Relaxed structures: I41md NbP(101) on P63/mmc Zr(10-11)

2 cells of NbP(101) on 2 of Zr(10-11), with [11-1] along [2-1-1-3]; the film is strained by −1.4% and −2.9% in the plane and +1.9% along its normal. The learned potential PET-MAD placed the film on the substrate, for up to three pairs of terminations. DFT then relaxed up to 6 Å on each side of the interface, with the rest of the substrate held and the rest of the film rigid, and the same atoms of each slab alone.

The interface (16 Nb, 16 P and 20 Zr atoms), relaxed in r2SCAN+rVV10:
52
Lattice="1.6182 5.8546 0 -6.4726 0 0 0 0 38.4" pbc="T T F"
Zr -3.243 1.281 7.541
Zr -0.006 1.281 7.541
Zr -3.246 4.511 7.929
Zr -0.01 4.511 7.929
Zr -4.847 2.523 9.812
Zr -1.61 2.523 9.812
Zr -4.856 5.689 10.303
Zr -1.62 5.689 10.303
Zr -3.236 3.852 12.335
Zr 0 3.852 12.335
Zr -4.854 1.148 12.745
Zr -1.618 1.148 12.745
Zr -4.852 5.176 14.749
Zr -1.614 5.178 14.749
Zr -3.232 2.502 15.209
Zr 0.004 2.499 15.209
Zr -4.849 0.629 17.157
Zr -1.613 0.631 17.159
Zr -4.849 3.603 17.855
Zr -1.613 3.605 17.854
P -3.23 0.053 19.139
P 0.006 0.053 19.138
P -3.23 3.243 19.886
P 0.006 3.243 19.886
Nb -4.848 1.424 20.493
Nb -1.611 1.424 20.493
Nb -4.848 4.578 21.278
Nb -1.612 4.578 21.278
P -3.23 0.987 22.382
P 0.007 0.987 22.382
P -3.23 4.157 23.172
P 0.006 4.157 23.172
Nb -4.848 2.345 23.742
Nb -1.611 2.345 23.742
Nb -4.848 5.521 24.543
Nb -1.611 5.521 24.543
P -3.23 1.928 25.644
P 0.006 1.928 25.644
P -3.23 5.16 26.447
P 0.006 5.16 26.447
Nb -4.846 3.325 26.954
Nb -1.61 3.325 26.954
Nb -3.228 0.627 27.853
Nb 0.008 0.627 27.853
P -3.229 2.947 28.795
P 0.007 2.947 28.795
P -4.847 0.196 29.85
P -1.611 0.196 29.85
Nb -4.846 4.163 30.194
Nb -1.609 4.163 30.194
Nb -3.23 1.77 30.862
Nb 0.006 1.77 30.862

The strained slab of I41md NbP(101) alone (16 Nb and 16 P atoms), relaxed in r2SCAN+rVV10:
32
Lattice="1.6182 5.8546 0 -6.4726 0 0 0 0 25.6" pbc="T T F"
P -4.841 5.775 6.962
P -1.605 5.775 6.962
P -3.224 3.238 7.712
P 0.012 3.238 7.712
Nb -4.842 1.385 8.226
Nb -1.605 1.385 8.226
Nb -4.843 4.571 9.059
Nb -1.607 4.571 9.059
P -3.224 0.994 10.15
P 0.012 0.994 10.15
P -3.225 4.168 10.991
P 0.011 4.168 10.991
Nb -4.843 2.346 11.536
Nb -1.606 2.346 11.536
Nb -4.843 5.527 12.335
Nb -1.606 5.527 12.335
P -3.225 1.934 13.437
P 0.012 1.934 13.437
P -3.225 5.166 14.239
P 0.011 5.166 14.239
Nb -4.841 3.331 14.746
Nb -1.605 3.331 14.746
Nb -3.223 0.634 15.646
Nb 0.013 0.634 15.646
P -3.224 2.954 16.588
P 0.012 2.954 16.588
P -4.842 0.203 17.642
P -1.605 0.203 17.642
Nb -4.84 4.169 17.987
Nb -1.604 4.169 17.987
Nb -3.225 1.776 18.654
Nb 0.012 1.776 18.654

The interface (16 Nb, 16 P and 20 Zr atoms), relaxed in r2SCAN+rVV10:
52
Lattice="1.6182 5.8546 0 -6.4726 0 0 0 0 38.4" pbc="T T F"
Zr -3.243 1.281 7.178
Zr -0.006 1.281 7.178
Zr -3.246 4.511 7.566
Zr -0.01 4.511 7.566
Zr -4.847 2.523 9.448
Zr -1.61 2.523 9.448
Zr -4.856 5.689 9.94
Zr -1.62 5.689 9.94
Zr -3.236 3.852 11.971
Zr 0 3.852 11.971
Zr -4.854 1.148 12.382
Zr -1.618 1.148 12.382
Zr -4.851 5.195 14.409
Zr -1.614 5.195 14.409
Zr -3.234 2.467 14.815
Zr 0.002 2.467 14.814
Zr -4.85 0.645 16.836
Zr -1.614 0.646 16.837
Zr -4.849 3.73 17.362
Zr -1.612 3.73 17.361
P -3.23 4.959 19.044
P 0.006 4.959 19.044
Nb -3.231 1.011 19.543
Nb 0.006 1.011 19.543
Nb -4.848 3.709 20.47
Nb -1.612 3.709 20.47
P -4.848 1.42 21.414
P -1.612 1.42 21.414
P -3.23 4.126 22.32
P 0.007 4.126 22.32
Nb -3.23 0.085 22.848
Nb 0.007 0.085 22.848
Nb -4.848 2.746 23.638
Nb -1.612 2.746 23.638
P -4.847 0.487 24.742
P -1.611 0.487 24.742
P -3.23 3.182 25.531
P 0.007 3.182 25.531
Nb -4.849 4.988 26.099
Nb -1.613 4.988 26.099
Nb -4.849 1.823 26.896
Nb -1.613 1.823 26.896
P -3.228 5.398 27.978
P 0.008 5.398 27.978
P -3.231 2.239 28.822
P 0.005 2.239 28.822
Nb -4.848 4.083 29.372
Nb -1.611 4.083 29.372
Nb -4.851 0.809 30.035
Nb -1.615 0.809 30.035
P -3.217 4.598 31.27
P 0.02 4.598 31.27

The strained slab of I41md NbP(101) alone (16 Nb and 16 P atoms), relaxed in r2SCAN+rVV10:
32
Lattice="1.6182 5.8546 0 -6.4726 0 0 0 0 25.6" pbc="T T F"
P -3.225 5.064 6.73
P 0.011 5.064 6.73
Nb -3.224 0.997 7.274
Nb 0.012 0.997 7.274
Nb -4.844 3.7 8.026
Nb -1.607 3.7 8.026
P -4.844 1.43 9.084
P -1.607 1.43 9.084
P -3.225 4.104 9.908
P 0.011 4.104 9.908
Nb -3.225 0.071 10.462
Nb 0.011 0.071 10.462
Nb -4.843 2.747 11.257
Nb -1.607 2.747 11.257
P -4.843 0.485 12.363
P -1.606 0.485 12.363
P -3.225 3.18 13.152
P 0.011 3.18 13.152
Nb -4.844 4.986 13.72
Nb -1.608 4.986 13.72
Nb -4.845 1.821 14.517
Nb -1.608 1.821 14.517
P -3.223 5.396 15.599
P 0.013 5.396 15.599
P -3.227 2.237 16.442
P 0.01 2.237 16.442
Nb -4.843 4.081 16.993
Nb -1.607 4.081 16.993
Nb -4.846 0.807 17.656
Nb -1.61 0.807 17.656
P -3.212 4.597 18.891
P 0.024 4.597 18.891
